Relaxed structures: MgSiPAs

In MgSiPAs, every Mg atom was replaced by Ca or Cd. Each began in the structure of MgSiPAs, and the atoms and the lattice relaxed within its symmetry.

MgSiPAs (I212121), relaxed in mBEEF (VASP):
{"group": "I2_12_12_1", "cell": {"a": 5.744, "b": 5.822, "c": 10.482}, "sites": [["As", "4a", 0.2164, 0, 0.25], ["Mg", "4c", 0, 0.25, 0.6171], ["P", "4b", 0.25, 0.4543, 0], ["Si", "4c", 0, 0.25, 0.1208]]}

MgSiPAs (I212121), relaxed in LDA (SIESTA):
{"group": "I2_12_12_1", "cell": {"a": 5.751, "b": 5.845, "c": 10.316}, "sites": [["As", "4a", 0.2182, 0, 0.25], ["Mg", "4c", 0, 0.25, 0.6159], ["P", "4b", 0.25, 0.4551, 0], ["Si", "4c", 0, 0.25, 0.1212]]}

CaSiPAs (I212121), unstable to distortion according to a learned potential, relaxed in mBEEF (VASP):
{"group": "I2_12_12_1", "cell": {"a": 6.677, "b": 6.698, "c": 8.298}, "sites": [["As", "4a", 0.1768, 0.5, 0.75], ["Ca", "4c", 0, 0.25, 0.3951], ["P", "4b", 0.25, 0.0835, 0], ["Si", "4c", 0, 0.25, 0.8823]]}

CdSiPAs (I212121), relaxed in mBEEF (VASP):
{"group": "I2_12_12_1", "cell": {"a": 5.755, "b": 5.838, "c": 10.718}, "sites": [["As", "4a", 0.2104, 0, 0.25], ["Cd", "4c", 0, 0.25, 0.6182], ["P", "4b", 0.25, 0.4499, 0], ["Si", "4c", 0, 0.25, 0.1203]]}

CdSiPAs (I212121), relaxed in LDA (SIESTA):
{"group": "I2_12_12_1", "cell": {"a": 5.66, "b": 5.74, "c": 10.701}, "sites": [["As", "4a", 0.219, 0, 0.25], ["Cd", "4c", 0, 0.25, 0.6157], ["P", "4b", 0.25, 0.4575, 0], ["Si", "4c", 0, 0.25, 0.1212]]}

CdSiPAs (I212121), held on the lattice of MgSiPAs, relaxed in mBEEF (VASP):
{"group": "I2_12_12_1", "cell": {"a": 5.744, "b": 5.822, "c": 10.483}, "sites": [["As", "4a", 0.2106, 0, 0.25], ["Cd", "4c", 0, 0.25, 0.6181], ["P", "4b", 0.25, 0.4503, 0], ["Si", "4c", 0, 0.25, 0.1203]]}
